Relaxed crystal structures

SrIn2S4 (Pnma), relaxed in r2SCAN+rVV10:
{"group": "Pnma", "cell": {"a": 11.713, "b": 3.88, "c": 13.749}, "sites": [["Sr", "4c", 0.7605, 0.25, 0.6648], ["In", "4c", 0.4186, 0.25, 0.0993], ["In", "4c", 0.4363, 0.25, 0.6088], ["S", "4c", 0.2053, 0.25, 0.1635], ["S", "4c", 0.1237, 0.25, 0.4719], ["S", "4c", 0.5293, 0.25, 0.7833], ["S", "4c", 0.4102, 0.25, 0.4253]]}

SrIn2Se4 (Pnma), relaxed in r2SCAN+rVV10:
{"group": "Pnma", "cell": {"a": 12.234, "b": 4.059, "c": 14.395}, "sites": [["Sr", "4c", 0.7616, 0.25, 0.6671], ["In", "4c", 0.4191, 0.25, 0.0982], ["In", "4c", 0.4364, 0.25, 0.6081], ["Se", "4c", 0.206, 0.25, 0.1632], ["Se", "4c", 0.1247, 0.25, 0.4702], ["Se", "4c", 0.5305, 0.25, 0.7829], ["Se", "4c", 0.4086, 0.25, 0.4248]]}

PdIn2O4 (Immm), relaxed in r2SCAN+rVV10:
{"group": "Immm", "cell": {"a": 3.24, "b": 10.566, "c": 5.391}, "sites": [["Pd", "2a", 0, 0, 0], ["In", "4g", 0, 0.3118, 0], ["O", "8l", 0, 0.1426, 0.2485]]}

PdIn2O4 (P21/c), relaxed in r2SCAN+rVV10:
{"group": "P2_1/c", "cell": {"a": 3.321, "b": 9.627, "c": 6.254, "beta": 120.58}, "sites": [["Pd", "2a", 0, 0, 0], ["In", "4e", 0.2551, 0.3503, 0.0413], ["O", "4e", 0.5459, 0.07, 0.3224], ["O", "4e", 0.004, 0.1724, 0.8063]]}

PdIn2O4 (P21/c), relaxed in r2SCAN+rVV10:
{"group": "P2_1/c", "cell": {"a": 3.323, "b": 5.399, "c": 9.623, "beta": 93.13}, "sites": [["Pd", "2a", 0, 0, 0], ["In", "4e", 0.2645, 0.0426, 0.3498], ["O", "4e", 0.2308, 0.3247, 0.0709], ["O", "4e", 0.229, 0.808, 0.1717]]}

BaIn2Se4 (Pnma), relaxed in r2SCAN+rVV10:
{"group": "Pnma", "cell": {"a": 12.457, "b": 4.109, "c": 14.614}, "sites": [["Ba", "4c", 0.7617, 0.25, 0.6672], ["In", "4c", 0.4222, 0.25, 0.099], ["In", "4c", 0.4361, 0.25, 0.6066], ["Se", "4c", 0.2053, 0.25, 0.1542], ["Se", "4c", 0.1223, 0.25, 0.4757], ["Se", "4c", 0.5285, 0.25, 0.7835], ["Se", "4c", 0.4144, 0.25, 0.4242]]}

PtIn2O4 (P21/c), relaxed in r2SCAN+rVV10:
{"group": "P2_1/c", "cell": {"a": 3.361, "b": 5.405, "c": 9.598, "beta": 93.51}, "sites": [["Pt", "2a", 0, 0, 0], ["In", "4e", 0.2662, 0.0417, 0.3495], ["O", "4e", 0.2268, 0.3269, 0.0718], ["O", "4e", 0.2278, 0.8059, 0.1713]]}
